Relaxed structures from a DFT study of these cases:
- solid W(C10H9)(allyl)(CO)2 (C10H9 has SMILES Cc1cc2cccc[c-]2c1); molecular crystal, 4 formula units per primitive cell, hypothetical packing copied from the Mo analogue
- gaseous W(C10H9)(allyl)(CO)2 (C10H9 has SMILES Cc1cc2cccc[c-]2c1); 4 formula units per primitive cell, hypothetical packing copied from the Mo analogue

They can include metastable forms, forms that only their symmetry keeps from distorting, and reference structures, such as a clean host or a free molecule. Many lattices were held, and may come from another functional.

The crystal (WC15H14O2), relaxed in rev-vdW-DF2 with the lattice free:
{"group": "P2_1/c", "cell": {"a": 10.519, "b": 9.171, "c": 13.084, "beta": 92.69}, "sites": [["C", "4e", 0.0342, 0.2157, 0.8475], ["C", "4e", 0.1296, 0.1888, 0.0217], ["C", "4e", 0.1371, 0.5859, 0.9435], ["C", "4e", 0.1849, 0.0247, 0.7856], ["C", "4e", 0.2322, 0.0185, 0.404], ["C", "4e", 0.2402, 0.0622, 0.2994], ["C", "4e", 0.2906, 0.0035, 0.9567], ["C", "4e", 0.2984, 0.0181, 0.8488], ["C", "4e", 0.3379, 0.0816, 0.4615], ["C", "4e", 0.3573, 0.141, 0.2895], ["C", "4e", 0.4071, 0.7179, 0.681], ["C", "4e", 0.4151, 0.2047, 0.2043], ["C", "4e", 0.4188, 0.1528, 0.391], ["C", "4e", 0.4624, 0.7255, 0.096], ["C", "4e", 0.4687, 0.727, 0.78], ["H", "4e", 0.0436, 0.5738, 0.9032], ["H", "4e", 0.1031, 0.5419, 0.3042], ["H", "4e", 0.1261, 0.5728, 0.0262], ["H", "4e", 0.1683, 0.699, 0.93], ["H", "4e", 0.1735, 0.0315, 0.2371], ["H", "4e", 0.1933, 0.0488, 0.7042], ["H", "4e", 0.2157, 0.5636, 0.4881], ["H", "4e", 0.3136, 0.6664, 0.6729], ["H", "4e", 0.3591, 0.0653, 0.5431], ["H", "4e", 0.3681, 0.1972, 0.1281], ["H", "4e", 0.379, 0.0096, 0.004], ["H", "4e", 0.3905, 0.0413, 0.8164], ["H", "4e", 0.4147, 0.7341, 0.0202], ["H", "4e", 0.4212, 0.6792, 0.8446], ["O", "4e", 0.0744, 0.7094, 0.6792], ["O", "4e", 0.077, 0.1647, 0.0979], ["W", "4e", 0.2115, 0.2266, 0.895]]}

A free molecule (15 C, 14 H, 2 O and 1 W atoms), relaxed in rev-vdW-DF2:
32
pbc="F F F"
H -2.719 -0.677 -3.237
H -2.719 1.762 -2.799
H -0.883 -2.131 -2.408
H -0.883 2.836 -1.515
H 3.679 -1.036 0.727
H 4.272 0.092 -0.517
H 3.679 0.717 1.042
H -1.768 0.816 2.883
H -1.879 1.937 1.424
H -1.879 -2.311 0.661
H -1.768 -1.768 2.418
H -2.409 0.011 -0.059
H 1.696 -2.058 -0.93
H 1.696 2.253 -0.155
O 1.172 -2.538 2.682
O 1.173 1.446 3.398
C 0.775 -1.644 2.028
C 0.775 0.836 2.473
C -1.892 -0.242 -2.671
C -1.892 1.157 -2.42
C -0.875 -1.056 -2.215
C -0.875 1.761 -1.709
C 3.513 -0.049 0.271
C -1.705 0.925 1.798
C -1.706 -1.493 1.363
C -2.044 -0.172 0.958
C 1.378 -1.018 -0.884
C 1.379 1.262 -0.474
C 0.2 -0.468 -1.5
C 0.2 0.961 -1.243
C 2.138 0.056 -0.312
W 0.171 -0.166 0.922
